Relaxed crystal structures

ScSbO4 (I41md), relaxed in r2SCAN+rVV10:
{"group": "I4_1md", "cell": {"a": 6.656, "c": 6.374}, "sites": [["Sc", "4a", 0, 0, 0], ["Sb", "4a", 0, 0, 0.517], ["O", "8b", 0, 0.3057, 0.9934], ["O", "8b", 0, 0.3072, 0.5231]]}

ScSbO4 (P21/c), relaxed in r2SCAN+rVV10:
{"group": "P2_1/c", "cell": {"a": 5.694, "b": 4.716, "c": 5.643, "beta": 111.56}, "sites": [["Sc", "2a", 0, 0, 0], ["Sb", "2d", 0.5, 0, 0.5], ["O", "4e", 0.1702, 0.1805, 0.3636], ["O", "4e", 0.3563, 0.7123, 0.6686]]}

ScGaTeO6 (P321), relaxed in r2SCAN+rVV10:
{"group": "P321", "cell": {"a": 8.571, "c": 4.675}, "sites": [["Sc", "3e", 0.3684, 0, 0], ["Ga", "3f", 0.7024, 0, 0.5], ["Te", "1a", 0, 0, 0], ["Te", "2d", "1/3", "2/3", 0.5036], ["O", "6g", 0.1147, 0.9003, 0.7714], ["O", "6g", 0.4157, 0.536, 0.7293], ["O", "6g", 0.2242, 0.7749, 0.2796]]}

Sc2AlSb3O12 (P21/c), relaxed in r2SCAN+rVV10:
{"group": "P2_1/c", "cell": {"a": 5.588, "b": 4.664, "c": 16.779, "beta": 112.5}, "sites": [["Al", "2a", 0, 0, 0], ["Sc", "4e", -0.0027, 0.0106, 0.3348], ["Sb", "2d", 0.5, 0, 0.5], ["Sb", "4e", 0.4893, 0.0033, 0.1631], ["O", "4e", 0.1448, 0.1743, 0.1115], ["O", "4e", 0.1694, 0.2081, 0.4556], ["O", "4e", 0.1731, 0.1769, 0.7879], ["O", "4e", 0.3612, 0.7148, 0.2235], ["O", "4e", 0.3319, 0.707, 0.5499], ["O", "4e", 0.3602, 0.6972, 0.8873]]}

ScSbO4 (Pnc2), relaxed in r2SCAN+rVV10:
{"group": "Pnc2", "cell": {"a": 5.196, "b": 4.759, "c": 5.588}, "sites": [["Sb", "2a", 0, 0, 0.16], ["Sc", "2b", 0.5, 0, 0.8158], ["O", "4c", 0.163, 0.2582, 0.395], ["O", "4c", 0.3146, 0.7092, 0.612]]}

ScGeAsO6 (P312), relaxed in r2SCAN+rVV10:
{"group": "P312", "cell": {"a": 4.821, "c": 4.556}, "sites": [["Sc", "1a", 0, 0, 0], ["Ge", "1d", "1/3", "2/3", 0.5], ["As", "1f", "2/3", "1/3", 0.5], ["O", "6l", 0.3629, 0.0081, 0.276]]}

ScSbO4 (P21212), relaxed in r2SCAN+rVV10:
{"group": "P2_12_12", "cell": {"a": 5.116, "b": 4.714, "c": 5.723}, "sites": [["Sb", "2a", 0, 0, 0.9096], ["Sc", "2b", 0, 0.5, 0.4354], ["O", "4c", 0.1755, 0.2552, 0.1348], ["O", "4c", 0.3319, 0.7166, 0.3438]]}

ScAlTeO6 (P42nm), relaxed in r2SCAN+rVV10:
{"group": "P4_2nm", "cell": {"a": 4.594, "c": 9.059}, "sites": [["Te", "2a", 0, 0, 0], ["Sc", "2a", 0, 0, 0.3351], ["Al", "2a", 0, 0, 0.665], ["O", "4c", 0.2973, 0.2973, 0.0104], ["O", "4c", 0.317, 0.317, 0.3325], ["O", "4c", 0.2972, 0.2972, 0.6546]]}

ScGaTeO6 (P42nm), relaxed in r2SCAN+rVV10:
{"group": "P4_2nm", "cell": {"a": 4.643, "c": 9.188}, "sites": [["Te", "2a", 0, 0, 0], ["Sc", "2a", 0, 0, 0.3354], ["Ga", "2a", 0, 0, 0.6654], ["O", "4c", 0.294, 0.294, 0.0059], ["O", "4c", 0.3146, 0.3146, 0.3375], ["O", "4c", 0.3027, 0.3027, 0.655]]}
